Relaxed crystal structures

HoIrSi3 (I4mm), relaxed in r2SCAN:
{"group": "I4mm", "cell": {"a": 4.159, "c": 9.759}, "sites": [["Ho", "2a", 0, 0, 0], ["Ir", "2a", 0, 0, 0.3464], ["Si", "2a", 0, 0, 0.5838], ["Si", "4b", 0, 0.5, 0.2334]]}

LaIrSi3 (I4mm), relaxed in r2SCAN:
{"group": "I4mm", "cell": {"a": 4.287, "c": 9.869}, "sites": [["La", "2a", 0, 0, 0], ["Ir", "2a", 0, 0, 0.3441], ["Si", "2a", 0, 0, 0.5857], ["Si", "4b", 0, 0.5, 0.2366]]}

AcPdSi3 (I4mm), relaxed in r2SCAN:
{"group": "I4mm", "cell": {"a": 4.44, "c": 9.795}, "sites": [["Ac", "2a", 0, 0, 0], ["Pd", "2a", 0, 0, 0.3542], ["Si", "2a", 0, 0, 0.6127], ["Si", "4b", 0, 0.5, 0.2433]]}

LaRuSi3 (I4mm), relaxed in r2SCAN:
{"group": "I4mm", "cell": {"a": 4.26, "c": 9.977}, "sites": [["La", "2a", 0, 0, 0], ["Ru", "2a", 0, 0, 0.3432], ["Si", "2a", 0, 0, 0.5806], ["Si", "4b", 0, 0.5, 0.2383]]}

AcCuSi3 (I4mm), relaxed in r2SCAN:
{"group": "I4mm", "cell": {"a": 4.449, "c": 9.508}, "sites": [["Ac", "2a", 0, 0, 0], ["Cu", "2a", 0, 0, 0.362], ["Si", "2a", 0, 0, 0.626], ["Si", "4b", 0, 0.5, 0.2496]]}

AcRuSi3 (I4mm), relaxed in r2SCAN:
{"group": "I4mm", "cell": {"a": 4.354, "c": 10.041}, "sites": [["Ac", "2a", 0, 0, 0], ["Ru", "2a", 0, 0, 0.3459], ["Si", "2a", 0, 0, 0.5863], ["Si", "4b", 0, 0.5, 0.242]]}

CaPdSi3 (I4mm), relaxed in r2SCAN:
{"group": "I4mm", "cell": {"a": 4.196, "c": 9.988}, "sites": [["Ca", "2a", 0, 0, 0], ["Pd", "2a", 0, 0, 0.3618], ["Si", "2a", 0, 0, 0.6024], ["Si", "4b", 0, 0.5, 0.2414]]}

AcRhSi3 (I4mm), relaxed in r2SCAN:
{"group": "I4mm", "cell": {"a": 4.36, "c": 9.947}, "sites": [["Ac", "2a", 0, 0, 0], ["Rh", "2a", 0, 0, 0.3481], ["Si", "2a", 0, 0, 0.5959], ["Si", "4b", 0, 0.5, 0.2424]]}

AcRhAlSi2 (I4mm), relaxed in r2SCAN:
{"group": "I4mm", "cell": {"a": 4.415, "c": 10.064}, "sites": [["Ac", "2a", 0, 0, 0], ["Rh", "2a", 0, 0, 0.351], ["Al", "2a", 0, 0, 0.6024], ["Si", "4b", 0, 0.5, 0.2504]]}

AcCuAlSi2 (I4mm), relaxed in r2SCAN:
{"group": "I4mm", "cell": {"a": 4.444, "c": 9.865}, "sites": [["Ac", "2a", 0, 0, 0], ["Cu", "2a", 0, 0, 0.3631], ["Al", "2a", 0, 0, 0.6205], ["Si", "4b", 0, 0.5, 0.2534]]}

AcPdAlSi2 (I4mm), relaxed in r2SCAN:
{"group": "I4mm", "cell": {"a": 4.466, "c": 10.072}, "sites": [["Ac", "2a", 0, 0, 0], ["Pd", "2a", 0, 0, 0.3553], ["Al", "2a", 0, 0, 0.6115], ["Si", "4b", 0, 0.5, 0.2482]]}
